Relaxed surfaces of V5Si3 (I4/mcm)

Miller indices refer to the conventional cell with roughly a = 9.4 Å, c = 4.8 Å. A slab's termination, or an adsorbate's site, needn't be the most stable one. Unless it was free, the lattice is the bulk crystal's, which may come from another functional.

A (001) slab (24 Si and 40 V atoms), relaxed in RPBE:
64
Lattice="9.4542 0 0 0 9.4542 0 0 0 24.0835" pbc="T T F"
Si 0 0 7.289
V 0 4.727 7.394
Si 3.122 1.602 8.455
Si 7.833 3.114 8.532
Si 1.621 6.34 8.532
Si 6.332 7.852 8.455
V 7.359 0.655 8.618
V 0.673 2.138 8.57
V 2.467 4.016 8.646
V 6.987 5.438 8.646
V 8.781 7.316 8.57
V 2.095 8.799 8.618
V 5.387 2.547 8.669
V 4.067 6.907 8.669
V 4.727 0 9.458
Si 4.727 4.727 9.476
V 0 4.727 9.646
Si 0 0 9.684
V 2.09 0.7 10.839
V 4.041 2.648 10.806
V 5.414 6.806 10.806
V 7.364 8.755 10.839
Si 6.276 1.541 10.859
V 8.734 2.115 10.875
Si 1.544 3.159 10.931
V 6.84 4.031 10.85
V 2.614 5.423 10.85
Si 7.91 6.296 10.931
V 0.721 7.339 10.875
Si 3.178 7.913 10.859
V 4.727 0 11.986
Si 4.727 4.727 11.988
Si 0 0 12.095
V 0 4.727 12.098
V 7.341 0.696 13.234
Si 3.183 1.569 13.153
V 5.448 2.612 13.209
Si 7.905 3.186 13.225
V 2.637 4.027 13.244
V 6.818 5.427 13.244
Si 1.549 6.268 13.225
V 4.007 6.842 13.209
Si 6.271 7.886 13.153
V 2.113 8.758 13.234
V 0.686 2.079 13.278
V 8.768 7.375 13.278
V 4.727 0 14.437
Si 4.727 4.727 14.399
Si 0 0 14.608
V 0 4.727 14.626
V 2.26 0.711 15.437
V 8.794 2.18 15.414
V 0.66 7.274 15.414
V 7.194 8.743 15.437
V 4.054 2.589 15.513
V 6.822 4.072 15.466
V 2.632 5.382 15.466
V 5.4 6.865 15.513
Si 6.348 1.613 15.551
Si 1.605 3.125 15.629
Si 7.849 6.329 15.629
Si 3.106 7.841 15.551
V 4.727 0 16.69
Si 4.727 4.727 16.795

A (001) slab with H added as an adsorbate (1 H, 24 Si and 40 V atoms), relaxed in RPBE with the first 34 atoms held:
65
Lattice="9.4542 0 0 0 9.4542 0 0 0 24.0835" pbc="T T F"
Si 0 0 6.039
V 0 4.727 6.144
Si 3.122 1.602 7.205
Si 6.332 7.852 7.205
V 0.673 2.138 7.32
Si 7.833 3.114 7.282
Si 1.621 6.34 7.282
V 8.781 7.316 7.32
V 7.359 0.655 7.368
V 5.387 2.547 7.419
V 2.467 4.016 7.396
V 6.987 5.438 7.396
V 4.067 6.907 7.419
V 2.095 8.799 7.368
V 4.727 0 8.208
Si 4.727 4.727 8.226
Si 0 0 8.434
V 0 4.727 8.396
V 2.09 0.7 9.589
Si 6.276 1.541 9.609
V 8.734 2.115 9.625
V 4.041 2.648 9.556
V 6.84 4.031 9.6
V 2.614 5.423 9.6
V 5.414 6.806 9.556
V 0.721 7.339 9.625
Si 3.178 7.913 9.609
V 7.364 8.755 9.589
Si 1.544 3.159 9.681
Si 7.91 6.296 9.681
V 4.727 0 10.736
Si 4.727 4.727 10.738
Si 0 0 10.845
V 0 4.727 10.848
Si 3.176 1.573 11.904
Si 6.279 7.881 11.905
V 7.337 0.696 11.983
V 0.685 2.08 12.03
V 5.448 2.607 11.955
Si 7.905 3.184 11.974
V 2.635 4.03 11.991
V 6.818 5.423 11.992
Si 1.552 6.269 11.972
V 4.012 6.846 11.967
V 8.771 7.375 12.027
V 2.117 8.756 11.983
Si 4.727 4.726 13.15
V 4.719 0.009 13.159
Si 9.452 0.004 13.354
V 0.012 4.716 13.363
V 2.261 0.718 14.205
V 8.796 2.186 14.169
V 6.816 4.068 14.216
V 2.636 5.388 14.219
V 0.666 7.282 14.16
V 7.209 8.719 14.218
Si 6.351 1.602 14.298
V 4.051 2.584 14.279
Si 7.872 6.306 14.348
V 5.425 6.872 14.299
Si 3.119 7.846 14.308
Si 1.61 3.131 14.381
V 4.657 0.068 15.419
Si 4.727 4.721 15.546
H 6.011 8.156 15.577

A (001) slab with H added as an adsorbate (1 H, 24 Si and 40 V atoms), relaxed in RPBE with the first 34 atoms held:
65
Lattice="9.4542 0 0 0 9.4542 0 0 0 24.0835" pbc="T T F"
Si 0 0 6.039
V 0 4.727 6.144
Si 3.122 1.602 7.205
Si 6.332 7.852 7.205
V 0.673 2.138 7.32
Si 7.833 3.114 7.282
Si 1.621 6.34 7.282
V 8.781 7.316 7.32
V 7.359 0.655 7.368
V 5.387 2.547 7.419
V 2.467 4.016 7.396
V 6.987 5.438 7.396
V 4.067 6.907 7.419
V 2.095 8.799 7.368
V 4.727 0 8.208
Si 4.727 4.727 8.226
Si 0 0 8.434
V 0 4.727 8.396
V 2.09 0.7 9.589
Si 6.276 1.541 9.609
V 8.734 2.115 9.625
V 4.041 2.648 9.556
V 6.84 4.031 9.6
V 2.614 5.423 9.6
V 5.414 6.806 9.556
V 0.721 7.339 9.625
Si 3.178 7.913 9.609
V 7.364 8.755 9.589
Si 1.544 3.159 9.681
Si 7.91 6.296 9.681
V 4.727 0 10.736
Si 4.727 4.727 10.738
Si 0 0 10.845
V 0 4.727 10.848
Si 6.281 7.882 11.893
V 7.356 0.696 12.004
Si 3.178 1.541 11.95
V 0.684 2.093 12.011
V 5.436 2.604 11.968
Si 7.9 3.189 11.968
V 2.632 4.021 11.983
V 6.815 5.426 11.987
Si 1.548 6.266 11.976
V 4.01 6.839 11.95
V 8.77 7.383 12.036
V 2.117 8.737 11.954
Si 4.717 4.728 13.138
V 4.748 9.424 13.216
Si 0.049 0.029 13.353
V 9.438 4.746 13.37
V 7.249 8.777 14.13
V 8.736 2.181 14.168
V 6.808 4.062 14.202
V 2.617 5.367 14.212
V 5.379 6.84 14.237
V 0.627 7.276 14.162
Si 3.083 7.808 14.221
V 4.011 2.633 14.266
V 2.286 0.704 14.381
Si 6.286 1.595 14.375
Si 1.563 3.13 14.363
Si 7.819 6.337 14.365
V 4.304 0.199 15.481
Si 4.71 4.746 15.533
H 2.673 0.581 16.149

A (001) slab with H added as an adsorbate (1 H, 24 Si and 40 V atoms), relaxed in RPBE with the first 34 atoms held:
65
Lattice="9.4542 0 0 0 9.4542 0 0 0 24.0835" pbc="T T F"
Si 0 0 6.039
V 0 4.727 6.144
Si 3.122 1.602 7.205
Si 6.332 7.852 7.205
V 0.673 2.138 7.32
Si 7.833 3.114 7.282
Si 1.621 6.34 7.282
V 8.781 7.316 7.32
V 7.359 0.655 7.368
V 5.387 2.547 7.419
V 2.467 4.016 7.396
V 6.987 5.438 7.396
V 4.067 6.907 7.419
V 2.095 8.799 7.368
V 4.727 0 8.208
Si 4.727 4.727 8.226
Si 0 0 8.434
V 0 4.727 8.396
V 2.09 0.7 9.589
Si 6.276 1.541 9.609
V 8.734 2.115 9.625
V 4.041 2.648 9.556
V 6.84 4.031 9.6
V 2.614 5.423 9.6
V 5.414 6.806 9.556
V 0.721 7.339 9.625
Si 3.178 7.913 9.609
V 7.364 8.755 9.589
Si 1.544 3.159 9.681
Si 7.91 6.296 9.681
V 4.727 0 10.736
Si 4.727 4.727 10.738
Si 0 0 10.845
V 0 4.727 10.848
Si 3.189 1.562 11.92
Si 6.281 7.884 11.903
V 7.354 0.698 11.996
V 0.688 2.088 12.012
V 5.448 2.611 11.96
Si 7.902 3.191 11.966
V 2.621 4.025 11.976
V 6.81 5.429 12
Si 1.544 6.262 11.983
V 4.007 6.84 11.962
V 8.767 7.369 12.016
V 2.122 8.752 11.974
Si 4.697 4.716 13.142
V 4.744 9.448 13.217
Si 0.013 9.451 13.333
V 9.427 4.728 13.441
V 2.23 0.707 14.206
V 8.805 2.18 14.16
V 6.798 4.111 14.236
V 2.624 5.401 14.227
V 5.368 6.841 14.228
V 0.656 7.281 14.166
V 7.218 8.802 14.155
Si 6.356 1.645 14.308
V 4.074 2.584 14.301
Si 1.642 3.124 14.336
Si 7.818 6.396 14.34
Si 3.097 7.851 14.312
H 8.527 3.851 14.853
V 4.492 0.248 15.446
Si 4.713 4.736 15.545

A (101) slab (18 Si and 30 V atoms), relaxed in RPBE:
48
Lattice="7.0965 0 0 0.7988 7.0514 0 0 0 26.6826" pbc="T T F"
V 1.364 4.134 7.651
Si 5.443 0.711 7.845
Si 1.95 1.731 7.802
V 6.127 5.283 8.021
V 4.159 2.883 8.118
Si 3.457 5.248 8.302
V 1.317 6.657 8.331
V 6.809 2.589 8.809
V 3.429 0.304 9.324
V 2.54 3.205 9.972
Si 7.577 4.669 9.951
Si 1.216 1.123 10.135
V 5.116 4.59 10.069
V 6.836 7.016 10.301
Si 4.727 2.115 10.553
V 2.534 5.8 10.842
V 6.932 2.699 11.583
Si 4.75 6.338 11.87
V 2.69 1.433 12.194
Si 0.415 0.35 12.275
V 4.371 3.898 12.291
V 6.946 5.254 12.413
Si 1.884 3.774 12.586
V 5.202 1.159 13.029
V 2.694 5.892 13.654
Si 6.011 3.278 14.097
V 0.949 1.798 14.269
V 3.524 3.153 14.392
Si 7.48 6.701 14.408
V 5.205 5.618 14.489
Si 3.145 0.713 14.812
V 0.964 4.352 15.1
V 5.362 1.251 15.84
Si 3.169 4.936 16.13
V 1.059 0.035 16.381
Si 6.68 5.928 16.547
V 2.78 2.462 16.614
Si 0.318 2.383 16.732
V 5.355 3.846 16.71
V 4.466 6.747 17.359
V 1.086 4.462 17.874
V 6.578 0.394 18.352
Si 4.438 1.803 18.38
V 3.736 4.169 18.565
V 1.768 1.768 18.661
Si 2.453 6.34 18.837
Si 5.945 5.32 18.88
V 6.531 2.918 19.032

A (101) slab with H added as an adsorbate (1 H, 18 Si and 30 V atoms), relaxed in RPBE with the first 24 atoms held:
49
Lattice="7.0965 0 0 0.7988 7.0514 0 0 0 26.6826" pbc="T T F"
V 1.364 4.134 6.401
Si 5.443 0.711 6.595
Si 1.95 1.731 6.552
V 6.127 5.283 6.771
V 4.159 2.883 6.868
Si 3.457 5.248 7.052
V 1.317 6.657 7.081
V 6.809 2.589 7.559
V 3.429 0.304 8.074
V 2.54 3.205 8.722
Si 7.577 4.669 8.701
V 5.116 4.59 8.819
Si 1.216 1.123 8.885
V 6.836 7.016 9.051
Si 4.727 2.115 9.303
V 2.534 5.8 9.592
V 6.932 2.699 10.333
Si 4.75 6.338 10.62
V 2.69 1.433 10.944
Si 0.415 0.35 11.025
V 4.371 3.898 11.041
V 6.946 5.254 11.163
Si 1.884 3.774 11.336
V 5.202 1.159 11.779
V 2.692 5.891 12.406
Si 6.013 3.278 12.844
V 0.947 1.795 13.024
V 3.527 3.153 13.145
V 5.203 5.616 13.24
Si 7.479 6.699 13.154
Si 3.145 0.715 13.563
V 0.966 4.349 13.851
V 5.366 1.248 14.589
Si 3.167 4.931 14.885
V 1.06 0.032 15.128
Si 6.683 5.923 15.286
V 2.779 2.465 15.363
Si 0.327 2.379 15.496
V 5.352 3.842 15.461
V 4.471 6.755 16.085
V 1.077 4.47 16.626
V 6.606 0.365 17.119
Si 4.444 1.785 17.123
V 3.748 4.134 17.312
V 1.772 1.731 17.458
Si 2.494 6.299 17.541
Si 5.939 5.342 17.626
V 6.496 2.96 17.77
H 0.239 1.495 18.512

A (101) slab with H added as an adsorbate (1 H, 18 Si and 30 V atoms), relaxed in RPBE with the first 24 atoms held:
49
Lattice="7.0965 0 0 0.7988 7.0514 0 0 0 26.6826" pbc="T T F"
V 1.364 4.134 6.401
Si 5.443 0.711 6.595
Si 1.95 1.731 6.552
V 6.127 5.283 6.771
V 4.159 2.883 6.868
Si 3.457 5.248 7.052
V 1.317 6.657 7.081
V 6.809 2.589 7.559
V 3.429 0.304 8.074
V 2.54 3.205 8.722
Si 7.577 4.669 8.701
V 5.116 4.59 8.819
Si 1.216 1.123 8.885
V 6.836 7.016 9.051
Si 4.727 2.115 9.303
V 2.534 5.8 9.592
V 6.932 2.699 10.333
Si 4.75 6.338 10.62
V 2.69 1.433 10.944
Si 0.415 0.35 11.025
V 4.371 3.898 11.041
V 6.946 5.254 11.163
Si 1.884 3.774 11.336
V 5.202 1.159 11.779
V 2.696 5.892 12.401
Si 6.015 3.28 12.842
V 0.947 1.797 13.028
V 3.528 3.153 13.148
V 5.205 5.616 13.242
Si 7.484 6.696 13.153
Si 3.14 0.713 13.575
V 0.967 4.346 13.859
V 5.365 1.252 14.567
Si 3.171 4.938 14.881
V 1.059 0.029 15.13
Si 6.678 5.924 15.282
V 2.781 2.474 15.374
V 5.349 3.841 15.44
Si 0.313 2.369 15.521
V 4.474 6.765 16.111
V 1.078 4.469 16.611
V 6.573 0.375 17.087
Si 4.484 1.835 17.11
V 3.768 4.183 17.304
V 1.761 1.73 17.476
Si 5.958 5.318 17.6
Si 2.45 6.323 17.569
V 6.593 2.937 17.876
H 0.921 2.527 18.872
